Relaxed structures: Fm-3m CaO(100) on F-43m CdSe(110)

9 cells of CaO(100) on 4 of CdSe(110), with [01-2] along [1-1-1]; the film is strained by +4.1% and −1.8% in the plane and −0.4% along its normal. The learned potential PET-MAD placed the film on the substrate, for up to three pairs of terminations. DFT then relaxed up to 6 Å on each side of the interface, with the rest of the substrate held and the rest of the film rigid, and the same atoms of each slab alone.

The interface (72 Ca, 44 Cd, 72 O and 44 Se atoms), relaxed in r2SCAN+rVV10:
232
Lattice="8.6421 6.1109 0 -8.6421 6.1109 0 0 0 56" pbc="T T F"
Se -2.155 1.693 7.41
Se 2.166 1.693 7.41
Se -2.155 7.804 7.41
Se 2.166 7.804 7.41
Cd 0.005 0.479 8.142
Cd -4.316 6.59 8.142
Cd 0.005 6.59 8.142
Cd 4.326 6.59 8.142
Cd -2.156 3.071 9.634
Cd 2.165 3.071 9.634
Cd -2.156 9.182 9.634
Cd 2.165 9.182 9.634
Se -4.318 4.598 9.804
Se 0.004 4.598 9.804
Se 4.325 4.598 9.804
Se 0.003 10.708 9.804
Se -2.156 1.574 11.872
Se 2.165 1.574 11.872
Se -2.156 7.685 11.872
Se 2.165 7.685 11.872
Cd 0.005 0.041 11.961
Cd -4.316 6.152 11.961
Cd 0.005 6.152 11.961
Cd 4.326 6.152 11.961
Cd -2.16 3.055 14.066
Cd 2.16 3.055 14.066
Se -4.321 4.583 14.066
Se 0 4.583 14.066
Se 4.321 4.583 14.066
Cd -2.16 9.166 14.066
Cd 2.16 9.166 14.066
Se 0 10.694 14.066
Cd 0 0 16.227
Se -2.161 1.528 16.227
Se 2.161 1.528 16.227
Cd -4.321 6.111 16.227
Cd 0 6.111 16.227
Cd 4.321 6.111 16.227
Se -2.16 7.639 16.227
Se 2.16 7.639 16.227
Cd -2.16 3.055 18.387
Cd 2.16 3.055 18.387
Se -4.321 4.583 18.387
Se 0 4.583 18.387
Se 4.321 4.583 18.387
Cd -2.16 9.166 18.387
Cd 2.16 9.166 18.387
Se 0 10.694 18.387
Cd 0 0 20.548
Se -2.16 1.528 20.548
Se 2.16 1.528 20.548
Cd -4.321 6.111 20.548
Cd 0 6.111 20.548
Cd 4.321 6.111 20.548
Se -2.16 7.639 20.548
Se 2.16 7.639 20.548
Cd -2.16 3.055 22.709
Cd 2.16 3.055 22.709
Se -4.321 4.583 22.709
Se 0 4.583 22.709
Se 4.321 4.583 22.709
Cd -2.16 9.166 22.709
Cd 2.16 9.166 22.709
Se 0 10.694 22.709
Cd 4.393 6.149 24.811
Cd 8.598 6.136 24.819
Se -2.138 7.531 24.771
Se 2.193 7.614 24.837
Se 2.135 1.522 24.851
Se -2.14 1.635 24.933
Cd 0.05 6.04 24.943
Cd -4.353 6.089 24.907
Se 4.388 4.458 26.866
Cd 2.252 9.21 26.928
Se -0.021 10.567 26.891
Cd 2.129 3.086 26.987
Cd -2.139 8.932 26.974
Cd -2.074 3.286 27.06
Se -4.309 4.698 27.173
Se 0.091 4.765 27.275
Cd -0.052 0.334 28.511
Cd 4.309 6.453 28.464
Se -2.185 1.617 29.102
Se 2.059 1.651 29.167
Se -2.252 7.727 29.244
Se 2.309 7.86 29.178
Cd -4.487 6.185 29.411
Cd 0.046 6.502 29.443
O -4.754 5.798 31.638
O 0.001 6.427 31.749
Ca -4.351 3.371 31.902
Ca -0.565 8.957 31.931
Ca -1.491 1.421 31.998
Ca 0.458 4.03 31.972
O 2.845 4.476 32.041
Ca 5.25 4.807 32.009
Ca -7.278 5.508 31.968
Ca -2.404 6.165 31.974
Ca 2.415 6.835 31.985
Ca -5.337 8.293 31.966
O -0.982 11.26 32.009
O 0.877 1.742 32.144
O -1.962 3.824 32.058
O 4.741 7.16 32.086
O 1.834 9.295 32.094
O -2.977 8.591 32.157
O -4.365 3.486 34.306
Ca -1.966 3.788 34.336
O 0.44 4.162 34.328
Ca 2.84 4.475 34.349
O -7.207 5.5 34.327
Ca -4.835 5.824 34.341
O -2.436 6.165 34.313
Ca -0.027 6.506 34.335
O 2.332 6.841 34.338
O -5.325 8.173 34.335
O -0.52 8.86 34.316
Ca 1.875 9.232 34.332
Ca -1.001 11.266 34.343
O -1.493 1.409 34.365
Ca 0.92 1.749 34.372
O 5.246 4.826 34.357
Ca 4.764 7.191 34.36
Ca -2.923 8.55 34.366
Ca -1.48 1.417 36.717
O 0.92 1.757 36.717
Ca -4.361 3.454 36.717
O -1.96 3.794 36.717
Ca 0.44 4.133 36.717
O 2.841 4.473 36.717
Ca 5.241 4.812 36.717
Ca -7.242 5.491 36.717
O -4.841 5.831 36.717
Ca -2.441 6.17 36.717
O -0.04 6.51 36.717
Ca 2.361 6.849 36.717
O 4.761 7.189 36.717
Ca -5.321 8.207 36.717
O -2.921 8.547 36.717
Ca -0.52 8.886 36.717
O 1.88 9.226 36.717
O -1 11.263 36.717
O -1.48 1.417 39.104
Ca 0.92 1.757 39.104
O -4.361 3.454 39.104
Ca -1.96 3.794 39.104
O 0.44 4.133 39.104
Ca 2.841 4.473 39.104
O 5.241 4.812 39.104
O -7.242 5.491 39.104
Ca -4.841 5.831 39.104
O -2.441 6.17 39.104
Ca -0.04 6.51 39.104
O 2.361 6.849 39.104
Ca 4.761 7.189 39.104
O -5.321 8.207 39.104
Ca -2.921 8.547 39.104
O -0.52 8.886 39.104
Ca 1.88 9.226 39.104
Ca -1 11.263 39.104
Ca -1.48 1.417 41.492
O 0.92 1.757 41.492
Ca -4.361 3.454 41.492
O -1.96 3.794 41.492
Ca 0.44 4.133 41.492
O 2.841 4.473 41.492
Ca 5.241 4.812 41.492
Ca -7.242 5.491 41.492
O -4.841 5.831 41.492
Ca -2.441 6.17 41.492
O -0.04 6.51 41.492
Ca 2.361 6.849 41.492
O 4.761 7.189 41.492
Ca -5.321 8.207 41.492
O -2.921 8.547 41.492
Ca -0.52 8.886 41.492
O 1.88 9.226 41.492
O -1 11.263 41.492
O -1.48 1.417 43.879
Ca 0.92 1.757 43.879
O -4.361 3.454 43.879
Ca -1.96 3.794 43.879
O 0.44 4.133 43.879
Ca 2.841 4.473 43.879
O 5.241 4.812 43.879
O -7.242 5.491 43.879
Ca -4.841 5.831 43.879
O -2.441 6.17 43.879
Ca -0.04 6.51 43.879
O 2.361 6.849 43.879
Ca 4.761 7.189 43.879
O -5.321 8.207 43.879
Ca -2.921 8.547 43.879
O -0.52 8.886 43.879
Ca 1.88 9.226 43.879
Ca -1 11.263 43.879
O 0.919 1.757 46.248
O -1.961 3.794 46.248
O 2.84 4.473 46.248
O -4.842 5.831 46.248
O -0.041 6.51 46.248
O 4.76 7.189 46.248
O -2.922 8.547 46.248
O 1.88 9.226 46.248
O -1.001 11.263 46.248
Ca -1.479 1.419 46.256
Ca -4.359 3.456 46.256
Ca 0.442 4.135 46.256
Ca 5.243 4.814 46.256
Ca -7.24 5.493 46.256
Ca -2.439 6.172 46.256
Ca 2.362 6.851 46.256
Ca -5.32 8.209 46.256
Ca -0.518 8.888 46.256
O -1.48 1.415 48.575
Ca 0.921 1.756 48.603
O -4.361 3.452 48.575
Ca -1.959 3.793 48.603
O 0.44 4.131 48.575
Ca 2.842 4.472 48.603
O 5.242 4.81 48.575
O -7.241 5.489 48.575
Ca -4.84 5.83 48.603
O -2.44 6.168 48.575
Ca -0.039 6.509 48.603
O 2.361 6.847 48.575
Ca 4.762 7.188 48.603
O -5.321 8.205 48.575
Ca -2.919 8.546 48.603
O -0.52 8.884 48.575
Ca 1.882 9.225 48.603
Ca -0.999 11.262 48.603

The strained slab of Fm-3m CaO(100) alone (72 Ca and 72 O atoms), relaxed in r2SCAN+rVV10:
144
Lattice="8.6421 6.1109 0 -8.6421 6.1109 0 0 0 30.24" pbc="T T F"
Ca -1.472 1.423 6.825
O 0.929 1.762 6.844
Ca -4.352 3.46 6.825
O -1.952 3.799 6.844
Ca 0.449 4.139 6.825
O 2.849 4.478 6.844
Ca 5.25 4.818 6.825
Ca -7.233 5.497 6.825
O -4.833 5.836 6.844
Ca -2.432 6.176 6.825
O -0.031 6.515 6.844
Ca 2.369 6.855 6.825
O 4.77 7.194 6.844
Ca -5.312 8.213 6.825
O -2.912 8.552 6.844
Ca -0.511 8.892 6.825
O 1.889 9.23 6.844
O -0.992 11.268 6.844
O -1.472 1.423 9.157
Ca 0.929 1.762 9.167
O -4.353 3.46 9.157
Ca -1.952 3.799 9.167
O 0.449 4.139 9.157
Ca 2.849 4.478 9.167
O 5.25 4.818 9.157
O -7.233 5.497 9.157
Ca -4.833 5.836 9.167
O -2.432 6.176 9.157
Ca -0.031 6.515 9.167
O 2.369 6.854 9.157
Ca 4.77 7.194 9.167
O -5.313 8.213 9.157
Ca -2.912 8.552 9.167
O -0.512 8.892 9.157
Ca 1.889 9.231 9.167
Ca -0.992 11.268 9.167
Ca -1.472 1.423 11.54
O 0.929 1.763 11.54
Ca -4.353 3.46 11.54
O -1.952 3.8 11.54
Ca 0.449 4.139 11.54
O 2.849 4.479 11.54
Ca 5.25 4.818 11.54
Ca -7.233 5.497 11.54
O -4.833 5.837 11.54
Ca -2.432 6.176 11.54
O -0.031 6.516 11.54
Ca 2.369 6.855 11.54
O 4.77 7.194 11.54
Ca -5.313 8.213 11.54
O -2.912 8.553 11.54
Ca -0.512 8.892 11.54
O 1.889 9.231 11.54
O -0.992 11.268 11.54
O -1.472 1.423 13.927
Ca 0.929 1.763 13.927
O -4.353 3.46 13.927
Ca -1.952 3.8 13.927
O 0.449 4.139 13.927
Ca 2.849 4.479 13.927
O 5.25 4.818 13.927
O -7.233 5.497 13.927
Ca -4.833 5.837 13.927
O -2.432 6.176 13.927
Ca -0.031 6.516 13.927
O 2.369 6.855 13.927
Ca 4.77 7.194 13.927
O -5.313 8.213 13.927
Ca -2.912 8.553 13.927
O -0.512 8.892 13.927
Ca 1.889 9.231 13.927
Ca -0.992 11.268 13.927
Ca -1.472 1.423 16.314
O 0.929 1.763 16.314
Ca -4.353 3.46 16.314
O -1.952 3.8 16.314
Ca 0.449 4.139 16.314
O 2.849 4.479 16.314
Ca 5.25 4.818 16.314
Ca -7.233 5.497 16.314
O -4.833 5.837 16.314
Ca -2.432 6.176 16.314
O -0.031 6.516 16.314
Ca 2.369 6.855 16.314
O 4.77 7.194 16.314
Ca -5.313 8.213 16.314
O -2.912 8.553 16.314
Ca -0.512 8.892 16.314
O 1.889 9.231 16.314
O -0.992 11.268 16.314
O -1.472 1.423 18.701
Ca 0.929 1.763 18.701
O -4.353 3.46 18.701
Ca -1.952 3.8 18.701
O 0.449 4.139 18.701
Ca 2.849 4.479 18.701
O 5.25 4.818 18.701
O -7.233 5.497 18.701
Ca -4.833 5.837 18.701
O -2.432 6.176 18.701
Ca -0.031 6.516 18.701
O 2.369 6.855 18.701
Ca 4.77 7.194 18.701
O -5.313 8.213 18.701
Ca -2.912 8.553 18.701
O -0.512 8.892 18.701
Ca 1.889 9.231 18.701
Ca -0.992 11.268 18.701
Ca -1.47 1.424 21.079
O 0.928 1.762 21.07
Ca -4.351 3.461 21.079
O -1.953 3.799 21.07
Ca 0.45 4.14 21.079
O 2.848 4.478 21.07
Ca 5.252 4.819 21.079
Ca -7.231 5.498 21.079
O -4.833 5.836 21.07
Ca -2.43 6.177 21.079
O -0.032 6.515 21.07
Ca 2.371 6.856 21.079
O 4.769 7.194 21.07
Ca -5.311 8.214 21.079
O -2.913 8.552 21.07
Ca -0.51 8.893 21.079
O 1.888 9.231 21.07
O -0.993 11.268 21.07
O -1.472 1.42 23.397
Ca 0.93 1.762 23.425
O -4.352 3.457 23.397
Ca -1.951 3.799 23.425
O 0.449 4.136 23.397
Ca 2.85 4.478 23.425
O 5.25 4.815 23.397
O -7.233 5.494 23.397
Ca -4.831 5.836 23.425
O -2.432 6.173 23.397
Ca -0.03 6.515 23.425
O 2.369 6.852 23.397
Ca 4.771 7.194 23.425
O -5.312 8.21 23.397
Ca -2.911 8.552 23.425
O -0.511 8.889 23.397
Ca 1.89 9.231 23.425
Ca -0.99 11.268 23.425
